Relaxed structures from a DFT study of an N dangling bond (backed by three Ga) near the interface of Al2O3 on Al0.25Ga0.75N(0001)

They can include metastable forms and reference structures, such as a clean host or a free molecule. Learned potentials proposed many of the starting structures, and made any amorphous part.

A periodic cell (Al71Ga56H3N75O79, charge +2, net moment 1 μB), relaxed in r2SCAN:
284
Lattice="11.4785 0 0 -0.4415 11.47 0 -0.3357 -0.4538 23.5157" pbc="T T T"
N 3.5 0.895 0.011
N 5.584 3.184 0.045
N 2.541 4.003 0.113
N 10.956 4.801 0.128
N 7.853 5.5 0.083
N 0.802 10.096 0.066
N 8.728 2.405 0.171
N 4.715 6.297 0.216
N 6.922 8.598 0.197
N 6.543 0.17 0.328
N 1.74 7.085 0.282
N 10.046 7.851 0.336
N 3.95 9.338 0.259
N 9.114 10.925 0.341
N 0.36 1.692 0.413
Al 5.183 1.461 0.731
Ga 2.204 2.189 0.72
Ga 7.357 3.728 0.702
Ga 10.465 3.027 0.766
Ga 4.326 4.473 0.772
Ga 1.23 5.257 0.806
Ga 9.578 6.011 0.82
Ga 6.545 6.769 0.789
Ga 2.565 10.632 0.759
Ga 10.953 11.322 0.819
Al 8.289 0.725 0.896
Al 3.489 7.582 0.851
Ga 0.361 8.355 0.855
Ga 8.667 9.096 0.909
Al 5.667 9.844 0.867
N 5.176 1.399 2.682
N 2.163 2.178 2.713
N 10.51 2.982 2.734
N 7.4 3.732 2.704
N 4.318 4.497 2.732
N 6.526 6.805 2.747
N 3.4 7.567 2.74
N 2.553 10.676 2.725
N 8.243 0.69 2.78
N 1.245 5.31 2.762
N 9.616 6.023 2.776
N 0.398 8.311 2.8
N 8.725 9.098 2.831
N 5.663 9.901 2.76
N 10.945 11.367 2.777
Al 6.505 0.191 3.35
Al 3.448 0.936 3.338
Ga 0.37 1.703 3.348
Ga 5.638 3.201 3.322
Ga 2.552 3.986 3.345
Ga 3.869 9.371 3.346
Ga 8.732 2.481 3.368
Ga 10.957 4.761 3.384
Ga 7.835 5.511 3.361
Ga 4.754 6.291 3.352
Al 1.687 7.051 3.376
Ga 10.074 7.816 3.384
Ga 6.952 8.584 3.407
Ga 0.815 10.116 3.4
Ga 9.16 10.896 3.406
N 6.528 0.188 5.267
N 3.409 0.902 5.261
N 0.319 1.728 5.319
N 8.786 2.481 5.346
N 5.647 3.223 5.288
N 2.548 3.985 5.303
N 10.934 4.716 5.349
N 7.816 5.554 5.321
N 4.799 6.323 5.315
N 1.67 7.044 5.279
N 10.04 7.848 5.341
N 3.842 9.394 5.305
N 6.993 8.569 5.367
N 0.832 10.132 5.353
N 9.172 10.849 5.377
Ga 8.289 0.689 5.934
Ga 5.172 1.443 5.894
Ga 2.104 2.2 5.938
Al 10.519 2.969 5.941
Ga 7.413 3.75 5.912
Ga 4.322 4.519 5.886
Ga 1.231 5.265 5.946
Ga 9.612 6.035 5.914
Al 6.532 6.813 5.908
Ga 3.434 7.587 5.913
Ga 0.353 8.333 5.935
Al 8.738 9.086 5.929
Ga 5.633 9.866 5.904
Al 2.557 10.637 5.926
Ga -0.076 -0.073 5.952
N 4.277 4.506 7.833
N 6.538 6.819 7.803
N 8.76 9.097 7.839
N 2.575 10.614 7.834
N -0.043 -0.043 7.93
N 5.156 1.46 7.86
N 2.065 2.237 7.927
N 10.516 2.92 7.865
N 7.44 3.72 7.88
N 1.264 5.237 7.929
N 9.626 6.022 7.864
N 3.442 7.631 7.874
N 0.356 8.325 7.893
N 5.586 9.875 7.868
N 8.292 0.716 7.969
Al 8.769 2.506 8.419
Ga 5.626 3.253 8.432
Ga 4.763 6.306 8.416
Ga 6.965 8.62 8.44
Ga 6.458 0.184 8.452
Ga 3.389 0.93 8.509
Al 0.346 1.7 8.538
Al 2.582 3.98 8.474
Ga 10.926 4.743 8.494
Ga 7.849 5.547 8.461
Ga 1.69 7.063 8.5
Ga 10.074 7.792 8.507
Al 3.857 9.38 8.473
Ga 0.823 10.098 8.537
Ga 9.238 10.858 8.462
N 4.778 6.284 10.343
N 8.792 2.505 10.361
N 5.604 3.28 10.377
N 2.663 3.989 10.388
N 7.827 5.554 10.419
N 6.946 8.711 10.379
N 3.867 9.427 10.377
N 6.462 0.216 10.496
N 3.374 0.895 10.488
N 0.314 1.69 10.497
N 10.89 4.718 10.47
N 1.705 7.047 10.479
N 10.07 7.772 10.461
N 0.853 10.057 10.513
N 9.222 10.895 10.496
Ga 8.281 0.702 10.579
Ga 7.385 3.757 10.899
Ga 1.253 5.22 10.879
Ga 5.109 1.539 11.034
Al 10.502 2.962 11.032
Al 4.383 4.572 10.997
Ga 6.508 6.873 10.962
Ga 3.503 7.604 10.974
Ga 8.747 9.088 11.013
Al 5.6 9.895 11.005
Ga 2.099 2.247 11.069
Ga 0.351 8.263 11.145
Al 2.56 10.604 11.115
Ga -0.024 -0.161 11.205
Ga 9.556 6.019 11.181
O 7.334 3.343 12.726
O 1.196 5.017 12.708
O 6.618 7.344 12.729
O 5.37 9.924 12.749
O 10.428 3.021 12.849
O 4.74 4.742 12.772
O 3.896 7.492 12.776
O 9.061 8.969 12.836
O 4.752 2 12.857
O 2.589 10.773 12.919
O 1.894 2.444 12.987
O 9.012 6.085 13.02
O 0.242 7.878 13.047
O -0.271 10.745 13.015
H 8.616 0.453 13.469
Al 5.697 3.357 13.643
Al 8.17 7.634 13.571
Al 8.791 2.968 13.681
Al 0.548 3.608 13.667
Al 5.346 8.286 13.709
Al 4.006 6.047 13.797
Al 0.862 6.384 13.788
Al 4.158 10.702 13.84
Al 3.327 2.146 13.997
Al 10.588 9.149 13.968
O 8.785 1.115 14.157
Al 1.161 11.13 14.197
O -0.341 5.336 14.578
O 2.431 6.161 14.654
O 5.472 0.394 14.839
Al 9.364 5.704 14.823
O 6.975 8.568 14.762
O 4.235 3.454 14.885
O 5.128 6.767 14.913
O 4.256 9.285 14.873
O 3.065 0.687 15.019
O 9.62 7.603 14.98
O 0.487 0.797 15.054
O 6.83 2.812 15.066
O 9.063 3.923 15.066
O 0.73 9.629 15.122
O 9.459 10.188 15.108
Al 10.273 0.401 15.19
O 0.904 3.367 15.387
Al 6.891 1.068 15.53
O 7.534 5.829 15.517
Al 7.991 9.56 15.865
Al 6.52 7.224 16.02
Al 7.523 4.129 16.204
Al -0.087 4.748 16.331
Al 4.387 0.744 16.416
Al 2.365 6.36 16.424
O 7.282 11.103 16.351
O 10.161 1.45 16.542
Al 0.547 1.952 16.519
Al 4.325 3.846 16.627
Al 4.031 9.013 16.567
O 2.515 8.104 16.723
O 9.758 5.692 16.79
O 0.737 6.177 16.846
Al 0.985 9.106 16.789
Al 9.659 7.476 16.924
O 7.99 8.174 16.974
O 6.061 1.314 17.1
O 3.757 2.275 17.208
O 5.938 4.381 17.214
O 5.319 7.936 17.226
O 3.26 5.117 17.293
O 10.791 8.801 17.302
O 3.921 10.637 17.304
O -0.185 3.409 17.534
O 8.495 3.719 17.678
O 1.388 1.22 17.896
Al 9.616 2.396 17.923
Al 7.149 0.298 17.964
O 1.56 9.79 18.375
O 8.509 1.101 18.609
Al 9.093 5.257 18.57
O 9.722 7.106 18.848
Al 3.407 2.276 18.958
Al 5.068 7.574 18.955
Al 10.261 9.207 18.993
Al 1.498 -0.084 19.076
Al 5.924 4.558 19.052
O 5.888 10.689 19.08
O 2.136 3.563 19.222
O 8.653 10.018 19.177
Al 4.062 10.553 19.224
O -0.654 10.908 19.211
Al 0.292 3.355 19.331
Al 2.921 5.227 19.254
O 4.659 5.902 19.288
O 3.735 8.714 19.261
O 3.384 0.528 19.443
O 10.562 2.055 19.439
O 1.68 6.555 19.353
O 10.662 4.842 19.468
Al 1.935 8.36 19.538
Al 9.842 0.398 19.581
O 4.878 3.188 19.559
O 7.544 5.137 19.579
Al -0.183 6.568 19.702
Al 7.098 9.598 19.737
O 6.496 8.002 19.813
O 0.106 8.414 19.956
O 1.586 -0.349 21.007
O 6.727 1.976 21.24
O 0.545 3.531 21.208
O 3.051 5.038 21.171
O 3.971 10.527 21.18
O 9.279 0.529 21.292
O 3.415 2.206 21.38
O 5.805 4.687 21.445
O 2.038 8.582 21.354
Al 3.169 0.372 21.549
Al 5.263 2.859 21.47
O 8.938 3.767 21.478
Al 7.599 5.055 21.531
O 10.802 6.276 21.458
O 7.227 9.679 21.503
O 8.017 6.848 21.616
O 4.817 7.557 21.599
O 10.01 9.2 21.617
Al 0.466 9.529 21.629
Al 2.236 3.554 21.746
Al 10.595 4.456 21.733
Al 8.343 2.038 21.791
Al 6.62 7.992 21.767
Al 4.47 5.813 21.867
Al 3.662 8.92 21.909
Al 9.628 7.461 22.024
Al 8.741 10.4 22.038
H 6.244 -0.3 22.817
H 1.371 6.656 22.776

A periodic cell (Al71Ga56H3N75O79, charge +3), relaxed in r2SCAN:
284
Lattice="11.4785 0 0 -0.4415 11.47 0 -0.3357 -0.4538 23.5157" pbc="T T T"
N 3.502 0.895 0.03
N 2.542 4.003 0.132
N 10.942 4.795 0.112
N 7.842 5.499 0.108
N 0.801 10.096 0.068
N 8.722 2.404 0.187
N 4.709 6.292 0.224
N 6.922 8.588 0.2
N 6.54 0.154 0.34
N 1.733 7.083 0.279
N 10.037 7.849 0.331
N 3.949 9.336 0.253
N 9.115 10.925 0.344
N 0.364 1.688 0.416
N 5.612 3.171 0.444
Ga 2.182 2.177 0.718
Ga 10.493 3.004 0.737
Al 5.167 1.388 0.803
Ga 7.414 3.738 0.755
Ga 4.292 4.502 0.816
Ga 1.212 5.258 0.796
Ga 9.58 6.014 0.812
Ga 6.539 6.769 0.795
Al 3.48 7.587 0.847
Ga 0.351 8.356 0.848
Ga 2.56 10.621 0.756
Ga 10.958 11.344 0.802
Al 8.285 0.714 0.899
Ga 8.667 9.095 0.904
Al 5.665 9.826 0.867
N 5.17 1.37 2.734
N 2.16 2.173 2.736
N 10.515 2.973 2.739
N 3.397 7.562 2.738
N 2.55 10.665 2.726
N 8.24 0.681 2.78
N 7.408 3.733 2.759
N 4.31 4.498 2.783
N 1.237 5.305 2.758
N 9.613 6.02 2.774
N 6.522 6.799 2.758
N 0.393 8.305 2.795
N 8.723 9.089 2.827
N 5.66 9.887 2.758
N 10.945 11.363 2.782
Ga 5.633 3.183 3.34
Al 6.512 0.164 3.366
Al 3.437 0.915 3.362
Ga 0.369 1.692 3.357
Ga 8.743 2.457 3.377
Ga 2.531 3.983 3.359
Ga 10.953 4.761 3.386
Ga 7.842 5.522 3.38
Ga 4.75 6.303 3.369
Al 1.682 7.047 3.376
Ga 10.074 7.814 3.386
Ga 6.951 8.583 3.413
Ga 3.868 9.364 3.353
Ga 0.813 10.104 3.398
Ga 9.159 10.884 3.399
N 6.528 0.173 5.262
N 3.406 0.894 5.273
N 0.316 1.718 5.324
N 8.788 2.473 5.333
N 5.651 3.212 5.298
N 2.548 3.974 5.312
N 10.932 4.707 5.348
N 7.818 5.544 5.331
N 4.797 6.314 5.323
N 1.667 7.034 5.276
N 10.038 7.837 5.341
N 3.842 9.385 5.306
N 6.992 8.562 5.366
N 0.826 10.124 5.35
N 9.177 10.837 5.355
Ga 8.289 0.675 5.934
Ga 5.178 1.424 5.912
Ga 7.419 3.734 5.929
Ga 4.326 4.507 5.9
Ga 9.615 6.03 5.93
Al 6.533 6.81 5.917
Ga 3.426 7.582 5.922
Ga 0.351 8.324 5.942
Al 8.736 9.083 5.934
Ga 5.632 9.862 5.923
Al 2.553 10.625 5.936
Ga -0.085 -0.085 5.966
Ga 2.101 2.186 5.959
Al 10.514 2.959 5.958
Ga 1.227 5.26 5.961
N 4.28 4.492 7.835
N 6.543 6.803 7.802
N 8.763 9.095 7.837
N 2.574 10.603 7.832
N -0.05 -0.056 7.927
N 8.299 0.699 7.892
N 5.171 1.439 7.859
N 2.068 2.224 7.928
N 10.509 2.903 7.868
N 7.453 3.695 7.879
N 1.261 5.223 7.929
N 9.628 6.011 7.87
N 3.441 7.619 7.869
N 0.357 8.313 7.889
N 5.596 9.87 7.872
Ga 5.637 3.231 8.443
Ga 4.764 6.297 8.419
Ga 6.97 8.61 8.45
Ga 6.511 0.187 8.5
Ga 3.404 0.917 8.52
Al 8.764 2.446 8.466
Al 2.582 3.965 8.487
Ga 10.921 4.719 8.518
Ga 7.851 5.521 8.477
Ga 1.69 7.05 8.515
Ga 10.071 7.792 8.516
Al 3.862 9.372 8.479
Ga 0.819 10.09 8.547
Ga 9.207 10.88 8.501
Al 0.344 1.686 8.554
N 4.781 6.278 10.331
N 8.792 2.448 10.358
N 5.618 3.267 10.37
N 2.668 3.976 10.391
N 7.828 5.532 10.419
N 6.953 8.691 10.379
N 3.868 9.409 10.367
N 6.481 0.203 10.469
N 3.38 0.886 10.481
N 0.318 1.675 10.496
N 10.891 4.693 10.48
N 1.707 7.027 10.479
N 10.078 7.755 10.457
N 0.86 10.039 10.504
N 9.236 10.872 10.455
Ga 7.417 3.714 10.914
Ga 1.253 5.199 10.898
Ga 8.29 0.676 11.039
Ga 5.129 1.515 11.033
Al 4.397 4.561 10.988
Ga 6.512 6.853 10.971
Ga 3.506 7.597 10.985
Ga 8.757 9.096 11.017
Al 5.603 9.899 10.999
Ga 2.098 2.227 11.077
Al 10.481 2.927 11.055
Al 2.565 10.593 11.115
Ga -0.038 -0.183 11.204
Ga 9.558 6.004 11.187
Ga 0.357 8.254 11.16
H 8.377 0.579 12.599
O 7.362 3.348 12.734
O 4.785 4.775 12.732
O 1.197 4.999 12.722
O 6.612 7.346 12.725
O 5.344 9.907 12.731
O 4.75 2.026 12.838
O 3.888 7.471 12.779
O 9.082 8.948 12.825
O 10.428 2.985 12.87
O 2.592 10.766 12.898
O 1.88 2.427 12.988
O 9.026 6.106 13.004
O 0.255 7.875 13.044
O -0.239 10.726 12.995
Al 5.712 3.39 13.612
Al 8.165 7.637 13.573
Al 8.787 2.872 13.743
Al 0.532 3.581 13.675
Al 5.33 8.295 13.704
Al 4.013 6.022 13.805
Al 0.871 6.381 13.788
Al 4.165 10.737 13.831
Al 3.332 2.168 13.977
Al 10.592 9.172 13.971
Al 1.157 11.145 14.188
O 8.704 1.259 14.54
O -0.331 5.351 14.593
O 2.432 6.173 14.663
O 5.573 0.398 14.796
O 4.159 3.563 14.801
Al 9.374 5.712 14.792
O 6.979 8.57 14.753
O 5.123 6.775 14.917
O 4.247 9.308 14.865
O 3.128 0.667 14.963
O 9.643 7.609 14.981
O 0.455 0.792 15.069
O 6.724 2.914 15.062
O 9.065 3.954 15.056
O 0.755 9.639 15.122
O 9.485 10.19 15.113
Al 10.179 0.44 15.235
Al 7.064 1.091 15.418
O 0.876 3.355 15.407
O 7.566 5.877 15.472
Al 8.01 9.554 15.848
Al 6.528 7.237 16.006
Al 7.531 4.161 16.138
Al 4.54 0.747 16.322
Al -0.095 4.749 16.335
Al 2.367 6.366 16.428
O 7.295 11.038 16.405
Al 0.533 1.938 16.535
Al 4.35 3.883 16.538
Al 4.038 9.039 16.555
O 10.278 1.316 16.745
O 9.763 5.701 16.815
O 2.525 8.113 16.753
Al 0.998 9.124 16.783
O 0.75 6.155 16.885
Al 9.669 7.486 16.904
O 6.156 1.356 17.021
O 3.803 2.272 17.035
O 8.004 8.171 16.975
O 5.939 4.496 17.116
O 5.326 7.964 17.22
O 3.27 5.11 17.29
O 10.813 8.797 17.314
O 3.954 10.676 17.296
O -0.202 3.419 17.558
O 8.474 3.728 17.662
Al 7.164 0.307 17.925
O 1.519 1.317 17.976
Al 9.598 2.403 17.951
O 1.575 9.825 18.377
Al 9.082 5.27 18.549
Al 3.113 2.184 18.635
O 8.47 1.139 18.67
Al 5.902 4.63 18.898
O 9.725 7.117 18.871
Al 5.071 7.613 18.94
Al 10.267 9.224 18.984
Al 1.507 -0.089 19.128
O 5.896 10.737 19.095
O 2.104 3.579 19.204
Al 2.93 5.222 19.223
O 8.671 10.041 19.225
Al 4.077 10.593 19.206
O -0.643 10.941 19.206
O 4.821 3.246 19.348
Al 0.265 3.377 19.346
O 4.661 5.941 19.283
O 3.746 8.749 19.282
O 1.686 6.563 19.367
O 3.402 0.58 19.477
O 10.555 2.07 19.479
O 10.623 4.841 19.524
Al 1.946 8.371 19.53
Al 9.829 0.411 19.583
O 7.499 5.139 19.559
Al -0.181 6.585 19.703
Al 7.094 9.631 19.741
O 6.494 8.03 19.819
O 0.115 8.442 19.961
O 1.61 -0.331 21.027
Al 5.192 2.896 21.049
O 0.56 3.545 21.224
O 3.057 5.032 21.155
O 3.99 10.547 21.192
O 9.231 0.542 21.302
O 6.616 1.989 21.367
O 2.044 8.593 21.355
Al 3.213 0.4 21.547
O 3.521 2.255 21.481
O 8.893 3.757 21.476
O 5.763 4.623 21.471
Al 7.56 5.037 21.482
O 10.809 6.292 21.469
O 7.221 9.679 21.519
O 7.998 6.82 21.622
O 4.819 7.546 21.614
O 10.009 9.203 21.631
Al 0.471 9.531 21.624
Al 10.576 4.463 21.688
Al 8.296 2.038 21.801
Al 2.253 3.562 21.754
Al 6.615 7.992 21.752
Al 4.46 5.804 21.863
Al 3.67 8.929 21.891
Al 9.616 7.461 22.012
Al 8.737 10.403 22.034
H 6.216 -0.304 22.828
H 1.359 6.656 22.773

A periodic cell (Al71Ga56H3N75O79, charge +4, net moment 1 μB), relaxed in r2SCAN:
284
Lattice="11.4785 0 0 -0.4415 11.47 0 -0.3357 -0.4538 23.5157" pbc="T T T"
N 3.502 0.892 0.023
N 2.535 4.002 0.119
N 10.935 4.794 0.107
N 7.836 5.492 0.081
N 0.796 10.092 0.064
N 8.716 2.398 0.183
N 4.706 6.292 0.215
N 6.919 8.583 0.195
N 6.539 0.147 0.344
N 1.731 7.08 0.275
N 10.034 7.85 0.325
N 3.947 9.335 0.251
N 9.109 10.924 0.342
N 0.362 1.686 0.413
N 5.605 3.164 0.474
Ga 2.204 2.184 0.732
Al 5.16 1.358 0.818
Ga 10.466 3.02 0.756
Ga 7.434 3.748 0.778
Ga 4.266 4.524 0.826
Ga 1.204 5.257 0.795
Ga 9.569 6.018 0.807
Ga 6.537 6.766 0.794
Al 3.478 7.587 0.844
Ga 0.349 8.351 0.846
Ga 2.555 10.617 0.755
Ga 10.946 11.314 0.818
Al 8.282 0.713 0.91
Ga 8.661 9.094 0.905
Al 5.665 9.82 0.871
N 5.17 1.365 2.737
N 2.162 2.171 2.72
N 10.507 2.974 2.727
N 6.525 6.793 2.749
N 3.4 7.56 2.735
N 2.549 10.666 2.723
N 8.241 0.679 2.791
N 7.414 3.727 2.754
N 4.308 4.497 2.77
N 1.237 5.303 2.753
N 9.612 6.018 2.766
N 0.394 8.306 2.791
N 8.724 9.09 2.826
N 5.662 9.885 2.763
N 10.944 11.361 2.774
Ga 5.636 3.185 3.345
Al 6.514 0.164 3.382
Al 3.433 0.917 3.368
Ga 0.369 1.692 3.36
Ga 8.745 2.457 3.399
Ga 2.534 3.974 3.366
Ga 10.954 4.752 3.389
Ga 7.842 5.513 3.388
Ga 4.754 6.296 3.373
Al 1.685 7.044 3.376
Ga 10.077 7.809 3.387
Ga 6.956 8.574 3.417
Ga 3.868 9.362 3.354
Ga 0.815 10.105 3.404
Ga 9.165 10.884 3.416
N 6.531 0.177 5.283
N 3.401 0.895 5.276
N 0.317 1.722 5.32
N 5.645 3.215 5.298
N 2.542 3.979 5.31
N 10.933 4.709 5.345
N 7.818 5.55 5.332
N 4.798 6.32 5.322
N 1.667 7.038 5.275
N 10.04 7.84 5.338
N 3.84 9.389 5.306
N 0.829 10.126 5.349
N 8.787 2.471 5.357
N 6.994 8.563 5.367
N 9.173 10.842 5.376
Ga 5.169 1.432 5.91
Ga 7.412 3.744 5.928
Ga 4.317 4.516 5.899
Ga 9.613 6.034 5.93
Al 6.531 6.814 5.924
Ga 3.427 7.586 5.923
Ga 0.35 8.329 5.944
Al 8.738 9.082 5.94
Ga 5.631 9.857 5.92
Al 2.551 10.63 5.941
Ga -0.08 -0.08 5.965
Ga 8.291 0.678 5.957
Ga 2.098 2.195 5.958
Al 10.519 2.964 5.959
Ga 1.225 5.265 5.961
N 4.277 4.502 7.834
N 6.54 6.816 7.808
N 8.763 9.094 7.842
N 2.572 10.607 7.839
N -0.044 -0.047 7.931
N 5.157 1.452 7.864
N 2.065 2.232 7.931
N 10.519 2.916 7.87
N 7.443 3.715 7.883
N 1.263 5.234 7.929
N 9.629 6.018 7.868
N 3.441 7.625 7.87
N 0.356 8.321 7.892
N 5.588 9.868 7.87
N 8.296 0.71 7.968
Al 8.773 2.497 8.43
Ga 5.628 3.245 8.437
Ga 4.765 6.301 8.422
Ga 6.464 0.178 8.463
Ga 3.39 0.923 8.518
Al 2.582 3.973 8.484
Ga 10.928 4.737 8.509
Ga 7.851 5.543 8.471
Ga 1.692 7.058 8.509
Ga 10.075 7.789 8.518
Ga 6.97 8.616 8.454
Al 3.858 9.372 8.479
Ga 0.82 10.093 8.548
Ga 9.239 10.853 8.48
Al 0.347 1.694 8.552
N 4.779 6.285 10.339
N 8.8 2.498 10.362
N 5.611 3.276 10.371
N 2.667 3.984 10.391
N 7.829 5.554 10.42
N 6.948 8.709 10.384
N 3.869 9.42 10.37
N 6.467 0.21 10.491
N 3.376 0.889 10.486
N 0.318 1.687 10.502
N 10.893 4.715 10.476
N 1.706 7.044 10.477
N 10.071 7.771 10.463
N 0.844 10.054 10.515
N 9.225 10.893 10.504
Ga 8.283 0.698 10.6
Ga 7.393 3.754 10.891
Ga 1.258 5.217 10.884
Ga 5.114 1.532 11.024
Al 10.508 2.958 11.041
Al 4.39 4.572 10.991
Ga 6.507 6.872 10.971
Ga 3.504 7.604 10.979
Ga 8.748 9.087 11.024
Al 5.597 9.892 11.011
Ga 2.102 2.241 11.073
Ga 0.352 8.26 11.148
Al 2.558 10.593 11.104
Ga -0.023 -0.16 11.222
Ga 9.56 6.02 11.184
O 7.357 3.34 12.711
O 1.213 5.018 12.711
O 6.61 7.353 12.732
O 5.351 9.932 12.746
O 4.772 1.992 12.84
O 4.774 4.755 12.751
O 3.893 7.491 12.777
O 9.064 8.97 12.843
O 10.441 3.016 12.857
O 2.571 10.733 12.891
O 1.897 2.438 12.995
O 9.021 6.098 13.014
O 0.248 7.882 13.04
O -0.284 10.778 13.043
H 8.653 0.45 13.516
Al 5.717 3.362 13.612
Al 8.16 7.637 13.573
Al 8.802 2.973 13.684
Al 0.559 3.616 13.671
Al 5.333 8.307 13.708
Al 4.024 6.044 13.792
Al 0.884 6.395 13.782
Al 4.137 10.732 13.838
Al 3.349 2.139 13.97
Al 10.588 9.135 13.979
O 8.804 1.12 14.202
Al 1.183 11.099 14.187
O -0.319 5.352 14.58
O 2.446 6.163 14.655
O 5.556 0.382 14.81
O 4.245 3.477 14.824
Al 9.389 5.726 14.802
O 6.977 8.585 14.762
O 3.155 0.617 14.936
O 5.129 6.78 14.917
O 4.24 9.305 14.868
O 6.862 2.828 15.037
O 9.647 7.614 14.983
O 0.562 0.761 15.145
O 9.096 3.939 15.061
O 0.742 9.602 15.117
O 9.476 10.188 15.12
Al 10.329 0.387 15.214
O 0.894 3.366 15.398
Al 6.963 1.081 15.501
O 7.567 5.863 15.472
Al 8 9.566 15.865
Al 6.528 7.236 16.006
Al 7.554 4.157 16.151
Al 4.477 0.719 16.342
Al -0.088 4.762 16.332
Al 2.375 6.36 16.42
O 7.316 11.111 16.368
Al 0.551 1.977 16.542
O 10.204 1.433 16.582
Al 4.336 3.854 16.557
Al 4.036 9.023 16.559
O 2.527 8.103 16.75
O 9.764 5.702 16.8
Al 0.993 9.099 16.788
O 0.749 6.178 16.86
Al 9.668 7.487 16.918
O 3.745 2.249 17.028
O 8.001 8.18 16.976
O 6.093 1.339 17.066
O 5.945 4.445 17.095
O 5.331 7.96 17.221
O 3.261 5.092 17.276
O 10.8 8.808 17.314
O 3.938 10.655 17.301
O -0.19 3.426 17.549
O 8.48 3.734 17.662
Al 7.153 0.31 17.948
Al 9.604 2.412 17.927
O 1.49 1.319 17.99
O 1.565 9.816 18.374
O 8.487 1.136 18.629
Al 9.077 5.274 18.561
Al 3.098 2.182 18.65
Al 5.901 4.628 18.887
O 9.72 7.111 18.859
Al 5.069 7.607 18.944
Al 10.261 9.228 18.991
Al 1.5 -0.096 19.13
O 5.893 10.722 19.087
O 2.096 3.58 19.204
Al 2.925 5.221 19.224
O 8.658 10.045 19.2
Al 4.068 10.58 19.217
O -0.654 10.944 19.194
O 4.804 3.24 19.312
Al 0.262 3.378 19.349
O 4.656 5.932 19.256
O 3.739 8.74 19.274
O 10.557 2.062 19.442
O 1.678 6.558 19.355
O 3.393 0.572 19.468
O 10.62 4.84 19.512
Al 1.941 8.364 19.531
Al 9.822 0.414 19.585
O 7.491 5.138 19.551
Al -0.186 6.581 19.706
Al 7.094 9.619 19.741
O 6.494 8.021 19.813
O 0.109 8.437 19.957
O 1.602 -0.332 21.024
Al 5.186 2.89 21.009
O 3.051 5.033 21.144
O 0.548 3.533 21.22
O 3.984 10.54 21.183
O 9.221 0.545 21.293
O 6.598 1.988 21.364
O 2.04 8.589 21.351
Al 3.21 0.396 21.549
O 3.523 2.256 21.472
O 8.886 3.749 21.466
O 5.747 4.61 21.452
Al 7.551 5.033 21.503
O 10.8 6.287 21.463
O 7.216 9.678 21.513
O 7.996 6.821 21.611
O 4.815 7.54 21.601
O 10.001 9.206 21.617
Al 0.468 9.527 21.627
Al 2.247 3.562 21.746
Al 10.566 4.458 21.692
Al 8.274 2.038 21.805
Al 6.613 7.987 21.755
Al 4.456 5.799 21.861
Al 3.668 8.922 21.892
Al 9.608 7.461 22.008
Al 8.728 10.405 22.035
H 6.217 -0.309 22.832
H 1.359 6.654 22.768
